Relaxed crystal structures

BaCu6Ge2S8 (Pbcm), relaxed in HSE06:
{"group": "Pbcm", "cell": {"a": 6.112, "b": 12.106, "c": 17.672}, "sites": [["Ba", "4d", 0.0731, 0.2238, 0.25], ["Cu", "8e", 0.052, 0.0059, 0.6274], ["Cu", "8e", 0.4436, 0.5959, 0.5492], ["Cu", "8e", 0.4977, 0.2021, 0.1259], ["Ge", "4c", 0.0085, 0.25, 0], ["Ge", "4d", 0.4595, 0.9549, 0.25], ["S", "4d", 0.1887, 0.4921, 0.25], ["S", "4d", 0.4177, 0.7721, 0.25], ["S", "8e", 0.2209, 0.6291, 0.0531], ["S", "8e", 0.2241, 0.1709, 0.5855], ["S", "8e", 0.3172, 0.0249, 0.1432]]}

Cu7S4 (Pnma), relaxed in HSE06:
{"group": "Pnma", "cell": {"a": 7.881, "b": 7.953, "c": 10.964}, "sites": [["Cu", "4c", 0.0154, 0.25, 0.0995], ["Cu", "4c", 0.0125, 0.25, 0.3533], ["Cu", "4c", 0.4305, 0.25, 0.8312], ["Cu", "8d", 0.1725, 0.0179, 0.9272], ["Cu", "8d", 0.2372, 0.0819, 0.6596], ["S", "4c", 0.2427, 0.25, 0.4882], ["S", "4c", 0.2812, 0.25, 0.0112], ["S", "8d", 0.0012, 0.0033, 0.2382]]}

BaGe2 (Pnma), relaxed in HSE06:
{"group": "Pnma", "cell": {"a": 9.191, "b": 6.838, "c": 11.677}, "sites": [["Ba", "4c", 0.0143, 0.25, 0.191], ["Ba", "4c", 0.3468, 0.25, 0.906], ["Ge", "4c", 0.1952, 0.25, 0.4605], ["Ge", "4c", 0.4216, 0.25, 0.5915], ["Ge", "8d", 0.1922, 0.0641, 0.6489]]}

BaCu3S3 (Pm-3n), relaxed in HSE06:
{"group": "Pm-3n", "cell": {"a": 6.5}, "sites": [["Ba", "2a", 0, 0, 0], ["Cu", "6c", 0.25, 0, 0.5], ["S", "6d", 0.25, 0.5, 0]]}

BaCu3S3 (Cmcm), relaxed in HSE06:
{"group": "Cmcm", "cell": {"a": 3.933, "b": 14.411, "c": 9.771}, "sites": [["Ba", "4c", 0, 0.7409, 0.25], ["Cu", "4c", 0, 0.4664, 0.25], ["Cu", "8f", 0, 0.104, 0.0303], ["S", "4c", 0, 0.0587, 0.25], ["S", "8f", 0, 0.3614, 0.0658]]}

Ba2S3 (I41md), relaxed in HSE06:
{"group": "I4_1md", "cell": {"a": 6.027, "c": 16.031}, "sites": [["Ba", "4a", 0, 0, 0], ["Ba", "4a", 0, 0, 0.4041], ["S", "4a", 0, 0, 0.1993], ["S", "8b", 0, 0.3262, 0.8415]]}

Ba2S3 (I41md), relaxed in HSEsol:
{"group": "I4_1md", "cell": {"a": 5.913, "c": 15.912}, "sites": [["Ba", "4a", 0, 0, 0], ["Ba", "4a", 0, 0, 0.4011], ["S", "4a", 0, 0, 0.1984], ["S", "8b", 0, 0.3234, 0.8385]]}
